Relaxed surfaces of PtSO4 (Pccm)

Miller indices refer to the conventional cell with roughly a = 4.3 Å, b = 4.1 Å, c = 9.1 Å. A slab's termination, or an adsorbate's site, needn't be the most stable one. Unless it was free, the lattice is the bulk crystal's, which may come from another functional.

A (100) slab (32 O, 8 Pt and 8 S atoms), relaxed in r2SCAN:
48
Lattice="8.1621 0 0 0 8.8171 0 0 0 20.5201" pbc="T T F"
O 2.863 1.368 5.867
O 6.944 1.367 5.867
O 1.202 3.044 5.867
O 5.283 3.044 5.867
O 1.188 5.783 5.853
O 5.269 5.783 5.853
O 2.878 7.446 5.853
O 6.959 7.446 5.853
Pt 4.071 0.002 6.768
Pt 8.152 0.002 6.768
S 2.033 2.206 6.778
S 6.114 2.206 6.778
Pt 4.075 4.41 6.768
Pt 8.156 4.41 6.768
S 2.033 6.615 6.757
S 6.114 6.615 6.757
O 1.185 1.375 7.68
O 5.266 1.375 7.68
O 2.88 3.037 7.68
O 6.962 3.037 7.68
O 2.866 5.777 7.666
O 6.947 5.777 7.666
O 1.2 7.452 7.666
O 5.281 7.452 7.666
O 1.188 5.787 10.339
O 5.269 5.787 10.339
O 2.883 7.449 10.339
O 6.964 7.449 10.339
O 2.869 1.372 10.353
O 6.949 1.372 10.353
O 1.202 3.047 10.353
O 5.284 3.048 10.353
S 2.036 6.618 11.242
S 6.117 6.618 11.242
Pt 4.078 0.005 11.251
Pt 8.159 0.005 11.251
S 2.036 2.209 11.262
S 6.116 2.21 11.262
Pt 4.074 4.414 11.251
Pt 8.155 4.414 11.251
O 1.19 1.378 12.166
O 5.271 1.378 12.166
O 2.881 3.041 12.166
O 6.962 3.041 12.166
O 2.866 5.78 12.152
O 6.947 5.78 12.153
O 1.205 7.457 12.152
O 5.286 7.456 12.153
